Relaxed structures from a DFT study of interstitial H in amorphous In-Ga oxide (In:Ga = 2:1)

They can include metastable forms and reference structures, such as a clean host or a free molecule. Learned potentials proposed many of the starting structures, and made any amorphous part.

A periodic cell (Ga24HIn48O108, charge +1), relaxed in HSE06:
181
Lattice="13.2815 0 0 0 13.2815 0 0 0 13.2815" pbc="T T T"
O 10.019 8.388 0.058
Ga 7.077 12.015 0.148
O 3.261 0.606 0.17
O 5.451 3.874 0.24
O 8.307 4.929 0.181
O 12.709 9.207 0.171
In 0.15 11.145 0.222
In 8.626 1.49 0.285
Ga 1.737 1.68 0.26
In 10.003 6.243 0.268
O 8.822 12.683 0.346
In 3.64 11.964 0.409
In 12.01 0.815 0.503
In 4.915 1.841 0.512
Ga 12.687 4.185 0.643
In 3.282 4.879 0.592
O 6.949 7.71 0.603
In 3.311 8.629 0.576
O 0.059 2.42 0.731
O 4.402 6.672 0.72
O 2.164 10.645 0.912
O 2.877 2.899 1.227
O 5.513 12.055 1.175
Ga 6.986 4.285 1.276
O 10.436 1.777 1.38
O 12.223 6.796 1.409
In 8.525 8.745 1.52
O 11.719 12.297 1.555
O 7.605 2.584 1.74
O 7.698 10.703 1.677
O 4.703 9.244 1.949
In 11.819 8.761 1.998
In 9.563 11.804 2.147
O 11.979 4.283 2.336
O 9.66 6.86 2.28
O 2.1 8.091 2.302
In 5.619 7.348 2.369
O 5.086 1.408 2.543
O 2.608 5.116 2.516
O 13.205 10.398 2.569
O 6.644 5.451 2.655
O 10.094 9.745 2.68
In 5.819 10.771 2.793
In 1.984 10.086 2.943
In 10.761 2.817 3.129
In 7.021 1.19 3.21
Ga 2.746 3.287 3.156
O 8.77 0.11 3.256
Ga 12.418 11.932 3.294
O 2.339 1.334 3.449
In 11.445 5.988 3.369
Ga 2.612 6.711 3.398
O 7.286 8.223 3.353
O 3.6 11.423 3.61
In 8.286 6.269 3.73
In 4.003 0.165 3.786
O 9.642 4.622 3.921
O 4.367 6.91 4.003
O 11.912 7.978 4.025
O 6.165 12.625 4.016
O 12.302 1.678 4.102
O 10.784 11.749 4.148
O 1.268 3.413 4.301
O 4.237 3.674 4.295
O 0.495 12.553 4.341
Ga 0.84 1.485 4.491
O 1.393 6.52 4.763
O 5.867 10.085 4.805
O 6.935 2.424 4.881
In 10.663 9.601 4.854
O 9.972 2.171 5.029
O 1.892 9.72 4.975
In 9.682 0.039 5.086
Ga 7.453 8.98 5.071
O 12.296 5.206 5.248
In 5.087 5.401 5.227
Ga 0.841 4.824 5.34
O 8.98 7.768 5.29
Ga 5.165 2.518 5.398
In 8.529 3.647 5.482
O 7.218 5.467 5.5
In 0.29 8.165 5.527
O 8.265 10.645 5.463
Ga 6.723 11.795 5.546
O 12.666 10.055 5.647
In 3.761 10.632 5.629
Ga 0.774 11.22 5.644
O 4.477 0.881 5.707
Ga 11.839 1.863 5.936
O 0.443 1.474 6.334
O 11.109 0.289 6.543
O 2.208 11.896 6.599
O 8.142 12.872 6.56
O 3.866 6.029 6.811
O 5.079 3.649 6.857
O 9.792 5.016 6.938
Ga 11.539 5.637 6.863
O 11.931 7.495 6.868
O 4.196 9.096 6.877
O 10.305 9.995 6.895
O 5.354 11.701 6.874
O 7.026 8.42 6.966
O 1.301 4.443 7.085
In 8.366 6.586 7.051
O 11.68 3.196 7.27
Ga 8.946 11.163 7.291
Ga 3.241 7.645 7.391
O 1.438 7.903 7.352
H 7.744 8.882 7.446
O 8.339 2.858 7.53
In 4.701 0.241 7.748
In 1.265 0.158 7.775
In 3.262 4.314 7.903
Ga 10.984 8.703 7.958
O 2.954 1.283 8.137
In 5.718 9.816 8.081
Ga 10.014 3.424 8.161
O 13.08 11.94 8.151
In 8.33 0.773 8.386
O 6.242 1.428 8.54
In 0.128 3.331 8.512
In 6.497 3.611 8.472
O 7.221 5.652 8.524
O 9.536 7.675 8.489
O 7.662 10.523 8.463
In 11.493 13.247 8.534
O 12.248 5.534 8.604
O 9.726 12.16 8.717
In 0.159 7.23 8.822
O 10.218 1.62 9.029
O 3.977 7.582 9.118
O 13.193 1.207 9.237
O 12.343 9.014 9.181
O 2.077 3.443 9.435
O 4.759 4.557 9.417
In 5.677 6.543 9.544
O 4.824 10.49 9.715
In 0.264 10.718 9.725
O 9.967 4.133 9.869
O 4.375 13.133 9.937
O 2.151 10.01 10.014
In 2.985 1.534 10.226
O 1.468 6.454 10.185
O 6.646 8.398 10.163
In 8.631 7.936 10.347
In 8.411 11.321 10.312
O 1.701 12.712 10.313
O 7.823 13.272 10.254
Ga 3.335 11.532 10.359
O 12.703 3.778 10.543
O 6.8 3.287 10.605
In 11.376 5.512 10.668
In 2.759 8.095 10.682
O 9.635 9.706 10.713
In 6.157 1.045 10.789
In 10.963 2.438 10.878
In 1.448 4.501 11.142
Ga 0.389 0.546 11.164
Ga 5.067 4.085 11.33
O 9.381 6.294 11.336
Ga 5.538 9.905 11.306
O 4.536 2.247 11.441
In 8.341 4.389 11.442
O 12.183 7.301 11.37
O 6.121 5.772 11.48
O 12.538 10.97 11.51
O 11.883 0.788 11.668
O 1.52 1.998 11.673
O 3.391 4.811 11.847
In 11.326 9.217 11.806
O 6.995 10.896 11.909
O 9.238 2.53 11.955
O 4.641 8.404 11.992
O 4.022 10.981 11.995
O 1.928 8.01 12.537
Ga 5.744 7.051 12.716
O 11.324 4.78 12.768
O 6.565 0.712 12.879
O 0.879 5.093 13.139
In 0.174 7.13 13.052
O 0.619 13.171 13.141

A periodic cell (Ga24HIn48O108, charge -1), relaxed in r2SCAN:
181
Lattice="13.2815 0 0 0 13.2815 0 0 0 13.2815" pbc="T T T"
O 8.253 4.796 0.149
O 12.609 9.235 0.147
Ga 7.069 11.98 0.134
O 3.282 0.619 0.18
In 8.586 1.449 0.185
O 5.385 3.892 0.221
In 9.872 6.171 0.178
Ga 1.733 1.676 0.305
In 0.177 11.168 0.259
In 3.676 11.964 0.345
O 8.826 12.647 0.3
In 11.994 0.857 0.533
In 4.976 1.829 0.542
In 3.269 4.888 0.593
O 6.921 7.717 0.582
In 3.308 8.624 0.554
Ga 12.681 4.211 0.722
O 4.386 6.681 0.738
O 0.052 2.452 0.795
O 2.201 10.637 0.872
O 2.86 2.915 1.237
O 5.523 12.085 1.193
O 10.366 1.819 1.296
Ga 6.945 4.245 1.296
In 8.563 8.738 1.405
O 7.333 2.426 1.541
O 12.395 6.879 1.56
O 11.706 12.357 1.616
O 7.681 10.685 1.667
O 4.679 9.257 1.965
O 9.613 6.924 2.083
In 11.991 8.849 2.108
In 9.569 11.792 2.119
O 2.079 8.11 2.295
O 11.873 4.318 2.377
In 5.652 7.374 2.393
O 10.151 9.752 2.411
O 2.566 5.153 2.517
O 0.015 10.512 2.535
O 5.03 1.446 2.597
O 6.594 5.449 2.629
In 5.829 10.776 2.802
In 2.061 10.101 2.948
In 10.608 2.801 3.101
Ga 2.72 3.322 3.148
O 8.83 0.162 3.231
In 7.008 1.177 3.21
Ga 12.394 11.963 3.349
O 2.269 1.356 3.387
In 11.562 6.09 3.414
Ga 2.616 6.741 3.41
O 7.347 8.144 3.421
O 8.973 4.072 3.474
In 8.381 6.169 3.649
O 3.616 11.435 3.591
In 3.933 0.178 3.768
O 12.236 1.677 4.035
O 4.363 6.956 4.015
O 6.177 12.63 4.01
O 12.001 8.111 4.099
O 10.742 11.633 4.158
O 1.224 3.456 4.272
O 4.193 3.736 4.298
Ga 0.778 1.522 4.436
O 0.469 12.606 4.385
H 10.125 6.027 4.508
O 1.422 6.573 4.801
O 5.851 10.088 4.801
O 6.844 2.313 4.936
In 10.627 9.545 5.035
O 1.897 9.769 4.995
In 9.69 0.01 5.1
O 9.977 2.176 5.152
Ga 7.406 8.905 5.179
O 12.374 5.272 5.329
In 5.146 5.469 5.251
Ga 5.074 2.527 5.374
In 8.407 3.616 5.442
Ga 0.892 4.859 5.372
O 9.108 8.002 5.42
O 7.276 5.512 5.487
O 8.247 10.632 5.529
Ga 6.738 11.802 5.546
In 0.329 8.23 5.626
In 3.792 10.658 5.639
O 4.344 0.9 5.69
O 12.682 10.122 5.72
Ga 0.781 11.281 5.703
Ga 11.801 1.89 5.904
O 0.434 1.563 6.289
O 11.234 0.21 6.449
O 8.129 12.904 6.538
O 2.262 11.986 6.58
O 5.078 3.666 6.835
O 3.846 6.035 6.803
O 6.798 8.179 6.83
O 9.784 5.097 6.931
Ga 11.516 5.756 6.877
O 5.37 11.699 6.855
O 11.915 7.61 6.996
O 4.1 9.166 6.956
O 1.348 4.441 7.096
O 10.379 10.098 7.07
O 11.684 3.211 7.245
In 8.376 6.765 7.154
Ga 8.9 11.134 7.325
Ga 3.259 7.645 7.422
O 1.445 7.914 7.443
O 8.317 2.872 7.507
In 4.681 0.217 7.702
In 1.272 0.26 7.714
In 3.274 4.315 7.932
In 5.855 9.662 7.99
O 2.979 1.34 8.138
Ga 10.003 3.476 8.073
O 13.164 11.957 8.081
Ga 10.93 8.782 8.175
In 8.331 0.785 8.365
In 6.487 3.595 8.447
O 6.222 1.404 8.506
In 0.109 3.381 8.496
O 7.625 10.612 8.523
In 11.513 13.218 8.464
O 12.279 5.527 8.6
O 7.287 5.591 8.556
O 9.608 7.636 8.748
O 9.698 12.24 8.686
O 10.244 1.618 8.923
In 0.126 7.275 8.92
O 4.058 7.555 9.13
O 13.18 1.216 9.232
O 12.389 9.122 9.322
O 4.767 4.555 9.421
O 2.055 3.425 9.456
In 5.78 6.54 9.554
O 4.967 10.389 9.664
In 0.41 10.832 9.725
O 9.974 4.086 9.812
O 4.372 13.078 9.887
O 2.258 10.001 9.985
In 2.938 1.492 10.239
O 1.504 6.413 10.18
O 7.867 0.07 10.29
Ga 3.5 11.432 10.3
In 8.437 11.393 10.324
O 6.759 8.34 10.371
O 1.707 12.728 10.362
O 9.814 9.865 10.506
O 6.75 3.213 10.589
O 12.685 3.766 10.559
In 11.348 5.487 10.639
In 6.115 1.021 10.745
In 2.8 8.037 10.684
In 8.772 8.04 10.725
In 10.972 2.379 10.779
Ga 0.375 0.526 11.2
In 1.42 4.455 11.178
Ga 5.029 4.063 11.331
O 9.368 6.132 11.315
O 12.223 7.286 11.303
Ga 5.659 9.789 11.263
O 4.491 2.223 11.432
In 8.297 4.316 11.368
O 6.127 5.713 11.494
O 12.671 11.073 11.52
O 11.873 0.765 11.686
O 1.487 2.014 11.714
In 11.447 9.29 11.653
O 3.373 4.846 11.832
O 9.252 2.492 11.878
O 7.074 10.832 11.921
O 4.62 8.359 11.983
O 4.157 10.951 11.967
O 1.868 8.074 12.514
Ga 5.727 7.003 12.714
O 6.525 0.623 12.81
O 11.389 4.87 12.808
O 9.716 8.326 12.829
In 0.142 7.12 13.055
O 0.89 5.096 13.186
O 0.629 13.218 13.212

A periodic cell (Ga24HIn48O108, charge -1), relaxed in HSE06:
181
Lattice="13.2815 0 0 0 13.2815 0 0 0 13.2815" pbc="T T T"
O 8.236 4.759 0.113
In 9.824 6.154 0.145
O 12.619 9.226 0.136
Ga 7.052 11.986 0.128
O 3.267 0.618 0.212
In 8.601 1.461 0.194
O 5.373 3.844 0.228
In 0.197 11.148 0.243
Ga 1.727 1.689 0.303
In 3.672 11.966 0.312
O 8.795 12.669 0.305
In 11.994 0.856 0.541
In 4.97 1.798 0.546
In 3.297 4.868 0.6
O 6.923 7.709 0.578
In 3.319 8.597 0.582
Ga 12.669 4.214 0.716
O 4.401 6.666 0.741
O 0.041 2.452 0.784
O 2.22 10.635 0.861
O 5.503 12.072 1.178
O 10.373 1.818 1.316
O 2.843 2.916 1.257
Ga 6.935 4.219 1.271
In 8.565 8.746 1.344
O 7.372 2.418 1.566
O 12.456 6.91 1.605
O 11.677 12.394 1.649
O 7.66 10.68 1.655
O 9.595 6.93 2.03
O 4.711 9.24 1.959
In 11.989 8.866 2.1
In 9.557 11.79 2.089
O 10.17 9.793 2.185
O 2.119 8.13 2.324
O 11.884 4.335 2.38
In 5.679 7.365 2.394
O 2.579 5.161 2.508
O 0.022 10.523 2.498
O 5.049 1.421 2.589
O 6.625 5.442 2.586
In 5.826 10.777 2.792
In 2.061 10.121 2.934
In 10.634 2.814 3.106
In 7.019 1.161 3.216
Ga 2.728 3.341 3.162
O 8.818 0.107 3.25
Ga 12.371 11.94 3.341
O 2.286 1.377 3.44
In 11.578 6.113 3.406
Ga 2.639 6.741 3.413
O 7.365 8.114 3.448
O 9.036 4.098 3.515
In 8.388 6.155 3.608
O 3.605 11.449 3.602
In 3.94 0.186 3.773
O 4.39 6.926 4.004
O 6.174 12.626 4.007
O 12.255 1.726 4.055
O 12.005 8.157 4.099
O 10.738 11.546 4.17
O 1.243 3.487 4.295
O 4.213 3.747 4.296
O 0.438 12.584 4.375
Ga 0.787 1.574 4.46
H 10.133 6.121 4.478
O 1.441 6.585 4.803
O 5.852 10.094 4.787
O 6.849 2.328 4.912
O 1.9 9.775 4.971
O 9.965 2.142 5.136
In 9.694 13.251 5.098
Ga 7.424 8.908 5.183
In 10.695 9.523 5.154
O 12.381 5.327 5.338
In 5.156 5.474 5.271
Ga 5.086 2.539 5.368
In 8.413 3.608 5.437
Ga 0.889 4.885 5.39
O 7.282 5.507 5.465
O 9.134 8.048 5.477
Ga 6.729 11.801 5.541
In 0.353 8.228 5.63
O 8.222 10.639 5.573
In 3.788 10.655 5.633
O 4.371 0.909 5.685
Ga 0.796 11.277 5.672
O 12.721 10.103 5.798
Ga 11.787 1.88 5.907
O 0.425 1.548 6.299
O 11.231 0.194 6.438
O 8.133 12.912 6.541
O 2.246 11.977 6.582
O 5.068 3.665 6.837
O 3.851 6.039 6.811
O 6.796 8.192 6.828
O 5.357 11.708 6.846
O 9.786 5.117 6.936
Ga 11.507 5.791 6.882
O 11.903 7.639 6.997
O 4.092 9.172 6.957
O 1.345 4.44 7.106
O 10.387 10.126 7.139
O 11.679 3.209 7.239
In 8.369 6.776 7.151
Ga 8.885 11.14 7.345
Ga 3.27 7.646 7.442
O 1.452 7.889 7.442
O 8.314 2.89 7.502
In 1.248 0.243 7.72
In 4.676 0.234 7.693
In 3.268 4.326 7.935
In 5.856 9.693 7.954
O 2.954 1.31 8.139
Ga 10.003 3.487 8.063
O 13.145 11.971 8.142
Ga 10.929 8.786 8.217
In 8.321 0.793 8.358
In 6.479 3.605 8.439
O 6.217 1.414 8.494
In 0.105 3.37 8.494
O 7.246 5.609 8.524
O 7.617 10.607 8.542
In 11.495 13.219 8.453
O 12.268 5.554 8.603
O 9.683 12.256 8.696
O 9.593 7.646 8.753
O 10.231 1.615 8.908
In 0.136 7.271 8.916
O 13.153 1.233 9.218
O 4.04 7.532 9.156
O 12.405 9.1 9.344
O 4.76 4.552 9.414
O 2.047 3.431 9.453
In 5.773 6.539 9.571
O 4.968 10.339 9.654
In 0.404 10.831 9.749
O 9.994 4.068 9.809
O 4.367 13.062 9.85
O 2.252 10.011 10.001
In 2.92 1.481 10.225
O 1.492 6.439 10.204
O 7.835 0.058 10.263
Ga 3.526 11.416 10.273
In 8.439 11.394 10.325
O 6.762 8.301 10.443
O 1.691 12.745 10.369
O 12.684 3.774 10.548
O 9.813 9.867 10.52
O 6.75 3.221 10.572
In 6.108 1.02 10.733
In 11.349 5.48 10.651
In 8.779 8.029 10.723
In 2.794 8.054 10.706
In 10.984 2.361 10.752
Ga 0.373 0.524 11.218
In 1.413 4.47 11.169
Ga 5.01 4.051 11.311
In 8.32 4.27 11.349
O 9.349 6.099 11.286
O 12.201 7.272 11.335
Ga 5.67 9.782 11.262
O 4.487 2.206 11.386
O 6.071 5.707 11.499
O 12.668 11.054 11.531
O 11.879 0.778 11.697
O 1.49 2.001 11.714
In 11.439 9.276 11.666
O 9.275 2.463 11.87
O 3.354 4.795 11.851
O 7.074 10.844 11.912
O 4.185 10.985 11.939
O 4.609 8.38 12.004
O 1.884 8.05 12.542
Ga 5.723 7.018 12.706
O 6.509 0.637 12.801
O 11.366 4.877 12.819
O 9.694 8.292 12.775
In 0.138 7.12 13.062
O 0.861 5.098 13.166
O 0.613 13.201 13.222

A periodic cell (Ga24HIn48O108, charge -1), relaxed in r2SCAN:
181
Lattice="13.2815 0 0 0 13.2815 0 0 0 13.2815" pbc="T T T"
O 0.714 13.109 0.042
O 10.085 8.479 0.116
O 12.724 9.144 0.093
Ga 6.983 12.01 0.125
O 8.76 12.609 0.13
In 8.606 1.42 0.218
O 5.635 3.832 0.183
O 8.381 4.956 0.198
O 3.271 0.676 0.321
Ga 1.798 1.803 0.336
In 10.027 6.298 0.279
In 0.102 11.087 0.282
In 3.551 11.994 0.401
In 4.947 1.889 0.544
In 3.067 5.037 0.628
O 6.973 7.644 0.595
Ga 12.622 4.2 0.654
In 3.271 8.705 0.697
In 12.149 0.773 0.824
O 0.112 2.499 0.762
O 4.372 6.681 0.764
O 2.147 10.642 1.007
O 5.438 12.112 1.194
O 10.418 1.727 1.253
O 2.921 3.025 1.278
Ga 7.077 4.309 1.3
O 11.561 12.04 1.306
O 12.184 6.761 1.373
In 8.484 8.731 1.546
O 7.618 10.68 1.568
O 7.958 2.718 1.869
In 11.712 8.751 1.93
O 4.808 9.229 1.918
In 9.532 11.717 1.913
O 11.728 4.269 2.263
O 9.631 6.904 2.292
In 5.639 7.325 2.393
O 2.102 8.212 2.439
O 13.113 10.362 2.485
O 5.334 1.573 2.557
O 2.474 5.22 2.58
O 6.677 5.449 2.681
O 10.022 9.769 2.718
In 5.82 10.794 2.8
O 12.834 0.504 2.921
In 10.169 2.972 2.874
In 1.857 10.23 3.13
O 8.785 13.197 3.101
Ga 2.598 3.34 3.188
Ga 12.386 11.952 3.194
O 2.485 1.326 3.336
In 7.257 1.346 3.395
In 11.416 5.993 3.403
O 7.258 8.271 3.404
Ga 2.639 6.811 3.475
O 3.644 11.476 3.606
In 4.243 0.208 3.667
In 8.272 6.37 3.816
O 9.609 4.742 4.029
O 4.397 6.936 4.047
O 11.915 7.988 3.99
O 6.269 12.715 4.027
Ga 1.03 0.541 4.073
O 0.945 3.542 4.101
O 10.933 11.726 4.301
O 0.785 11.993 4.308
O 9.233 2.064 4.532
O 3.937 3.775 4.453
Ga 12.576 2.586 4.608
O 5.841 10.155 4.804
In 9.743 0.049 4.946
O 6.699 2.662 4.923
O 1.503 6.567 4.893
In 10.617 9.572 4.883
O 1.958 9.635 5.141
Ga 7.376 8.974 5.194
Ga 0.893 4.895 5.348
O 12.35 5.332 5.269
In 5.067 5.465 5.35
O 9.05 7.872 5.297
Ga 4.955 2.578 5.429
O 8.246 10.64 5.513
In 8.419 3.736 5.562
O 7.179 5.56 5.553
In 0.231 8.068 5.609
Ga 6.765 11.843 5.564
O 4.388 0.884 5.676
O 0.474 1.291 5.652
In 3.83 10.66 5.66
O 12.664 9.936 5.799
Ga 0.809 11.033 5.976
H 11.17 1.694 6.433
O 10.99 0.736 6.467
O 8.217 12.921 6.506
O 2.304 11.931 6.683
O 6.829 8.266 6.842
O 5.025 3.7 6.906
Ga 11.495 5.539 6.922
O 3.809 6.08 6.905
O 11.872 7.454 6.933
O 10.325 10.054 6.936
O 5.422 11.73 6.888
O 1.319 4.31 7.02
O 9.668 5.125 6.972
O 4.15 9.178 7.011
In 8.306 6.772 7.134
O 11.603 3.481 7.26
Ga 8.933 11.171 7.309
In 1.285 0.409 7.398
Ga 3.196 7.719 7.465
O 1.38 7.914 7.478
O 8.342 2.857 7.557
In 4.677 0.226 7.722
O 13.153 11.997 7.881
In 3.228 4.314 7.952
Ga 10.983 8.736 7.968
O 2.981 1.425 8.06
In 5.886 9.676 8.102
Ga 9.995 3.487 8.209
In 11.569 0.097 8.375
In 8.382 0.792 8.362
O 6.233 1.419 8.534
In 0.02 3.447 8.523
In 6.474 3.61 8.497
O 7.229 5.639 8.597
O 9.595 7.689 8.6
O 7.678 10.673 8.553
O 12.291 5.585 8.688
O 9.804 12.267 8.661
O 13.247 1.333 8.788
In 0.099 7.334 8.999
O 10.284 1.693 9.068
O 3.932 7.573 9.194
O 12.301 9.171 9.228
O 2.008 3.474 9.466
O 4.723 4.54 9.476
In 5.639 6.525 9.544
In 0.282 10.906 9.637
O 4.825 10.477 9.657
O 9.9 4.18 9.918
O 4.278 13.135 9.885
O 2.112 10.028 10.005
O 6.607 8.431 10.109
In 2.886 1.538 10.175
O 7.878 0.108 10.287
O 1.449 6.476 10.305
Ga 3.337 11.505 10.293
In 8.601 8.017 10.381
In 8.449 11.441 10.376
O 1.598 12.717 10.369
O 6.772 3.283 10.63
O 12.671 3.763 10.6
In 11.321 5.534 10.655
In 6.136 1.087 10.768
In 2.754 8.133 10.758
O 9.608 9.791 10.779
In 10.981 2.42 10.98
In 1.417 4.492 11.175
O 12.197 7.342 11.268
Ga 5.507 9.917 11.265
O 4.476 2.226 11.433
Ga 5.062 4.069 11.4
In 8.305 4.442 11.447
O 9.365 6.381 11.388
Ga 0.449 0.373 11.503
O 6.11 5.789 11.502
O 12.605 11.058 11.492
O 1.52 1.955 11.736
In 11.374 9.294 11.717
O 11.974 0.803 11.791
O 9.19 2.555 11.938
O 3.375 4.783 11.914
O 6.927 10.934 11.866
O 4.633 8.441 12.029
O 3.976 11.019 11.974
O 1.975 7.939 12.638
O 11.323 4.815 12.731
Ga 5.697 7.059 12.741
O 6.549 0.746 12.885
In 0.14 7.13 13
O 0.863 5.105 13.186

A periodic cell (Ga24HIn48O108, charge -1), relaxed in HSE06:
181
Lattice="13.2815 0 0 0 13.2815 0 0 0 13.2815" pbc="T T T"
O 10.046 8.443 0.1
O 12.685 9.166 0.103
Ga 6.978 12.057 0.101
O 0.692 13.1 0.059
O 5.535 3.841 0.18
O 8.347 4.928 0.161
O 8.749 12.664 0.179
O 3.284 0.702 0.327
In 8.669 1.462 0.275
Ga 1.804 1.824 0.331
In 9.977 6.286 0.268
In 0.088 11.09 0.281
In 3.547 12.022 0.376
In 5.003 1.856 0.582
Ga 12.65 4.228 0.648
In 3.114 5.001 0.642
O 6.972 7.64 0.587
O 0.097 2.501 0.717
In 3.275 8.71 0.697
In 12.123 0.794 0.825
O 4.361 6.691 0.759
O 2.158 10.666 0.997
O 5.431 12.093 1.167
O 2.882 3.024 1.32
Ga 7.033 4.29 1.259
O 11.533 12.059 1.309
O 10.434 1.778 1.407
O 12.236 6.815 1.411
In 8.476 8.731 1.54
O 7.622 10.676 1.557
O 7.701 2.609 1.73
In 11.716 8.764 1.941
O 4.821 9.223 1.908
In 9.51 11.717 1.922
O 11.858 4.323 2.293
O 9.647 6.882 2.281
In 5.653 7.322 2.381
O 2.126 8.234 2.435
O 13.117 10.382 2.468
O 5.278 1.528 2.594
O 2.479 5.222 2.582
O 6.7 5.449 2.641
O 10.023 9.764 2.7
In 5.816 10.802 2.779
O 12.81 0.505 2.917
In 1.863 10.245 3.105
O 8.734 13.153 3.132
In 10.598 2.882 3.161
Ga 2.604 3.346 3.222
Ga 12.363 11.959 3.175
O 2.467 1.333 3.393
In 7.243 1.341 3.363
In 11.44 6.024 3.392
O 7.276 8.237 3.392
Ga 2.654 6.821 3.454
O 3.629 11.473 3.626
In 4.211 0.195 3.721
In 8.296 6.331 3.791
O 9.668 4.721 4.041
O 4.413 6.915 4.025
O 11.907 8.013 4.009
O 6.24 12.699 4.027
Ga 0.992 0.547 4.065
O 1.003 3.562 4.226
O 10.918 11.715 4.291
O 0.769 12.003 4.285
O 3.977 3.785 4.446
O 9.239 2.035 4.529
Ga 12.689 2.634 4.842
O 5.836 10.138 4.776
O 6.717 2.645 4.901
O 1.514 6.625 4.878
In 10.612 9.572 4.876
In 9.695 0.01 4.951
O 1.961 9.647 5.11
Ga 7.374 8.956 5.175
O 12.379 5.357 5.283
In 5.075 5.472 5.349
O 9.043 7.853 5.284
Ga 4.982 2.587 5.423
Ga 0.932 4.977 5.39
In 8.425 3.719 5.525
O 7.189 5.538 5.52
O 8.224 10.63 5.513
In 0.227 8.093 5.617
Ga 6.739 11.82 5.551
O 4.404 0.905 5.698
O 0.481 1.269 5.686
In 3.833 10.64 5.659
O 12.671 9.952 5.82
Ga 0.827 11.028 5.92
O 10.992 0.697 6.43
H 11.089 1.66 6.427
O 8.198 12.904 6.509
O 2.269 11.927 6.677
O 6.826 8.257 6.824
O 5.031 3.7 6.907
Ga 11.501 5.554 6.923
O 3.808 6.075 6.89
O 11.887 7.46 6.94
O 10.312 10.043 6.917
O 5.392 11.731 6.869
O 9.684 5.124 6.982
O 4.149 9.169 7.016
O 1.328 4.358 7.056
In 8.301 6.763 7.111
O 11.632 3.48 7.239
Ga 8.919 11.158 7.297
In 1.263 0.37 7.455
O 8.349 2.861 7.536
Ga 3.201 7.708 7.473
O 1.386 7.892 7.467
In 4.674 0.235 7.722
In 3.244 4.322 7.961
Ga 10.98 8.738 7.959
O 13.123 12.016 7.958
O 2.953 1.395 8.073
In 5.886 9.646 8.108
Ga 10.002 3.496 8.181
In 8.366 0.79 8.342
In 11.547 0.091 8.355
O 6.231 1.429 8.527
In 0.031 3.464 8.537
In 6.479 3.614 8.493
O 7.665 10.657 8.535
O 7.204 5.64 8.557
O 9.578 7.702 8.57
O 9.789 12.259 8.643
O 12.282 5.592 8.697
O 13.209 1.361 8.762
O 10.274 1.684 9.031
In 0.097 7.335 8.979
O 3.922 7.543 9.204
O 12.306 9.155 9.211
O 2.013 3.493 9.474
O 4.733 4.537 9.472
In 5.644 6.518 9.553
O 4.825 10.455 9.655
In 0.264 10.894 9.668
O 9.943 4.152 9.911
O 4.263 13.124 9.853
O 2.108 10.035 9.987
O 6.62 8.405 10.09
O 7.858 0.085 10.244
In 2.893 1.546 10.174
O 1.432 6.517 10.31
In 8.433 11.423 10.341
Ga 3.333 11.505 10.269
In 8.606 7.997 10.359
O 1.577 12.705 10.378
O 6.798 3.295 10.625
O 12.682 3.775 10.608
In 11.334 5.532 10.676
In 6.146 1.093 10.756
In 2.754 8.157 10.755
O 9.589 9.777 10.779
In 11.011 2.391 10.925
In 1.425 4.543 11.164
O 12.178 7.348 11.294
Ga 5.495 9.953 11.28
O 4.492 2.228 11.373
Ga 5.05 4.07 11.403
In 8.356 4.388 11.435
O 9.354 6.351 11.355
Ga 0.459 0.367 11.527
O 6.059 5.798 11.505
O 12.579 11.03 11.5
O 1.537 1.927 11.733
In 11.341 9.281 11.739
O 11.982 0.807 11.797
O 3.356 4.767 11.923
O 6.933 10.954 11.856
O 9.267 2.529 11.959
O 4.634 8.468 12.03
O 3.974 11.055 11.954
O 1.954 8.015 12.626
Ga 5.685 7.077 12.737
O 6.528 0.723 12.843
O 11.328 4.864 12.76
In 0.141 7.16 13.011
O 0.87 5.137 13.169
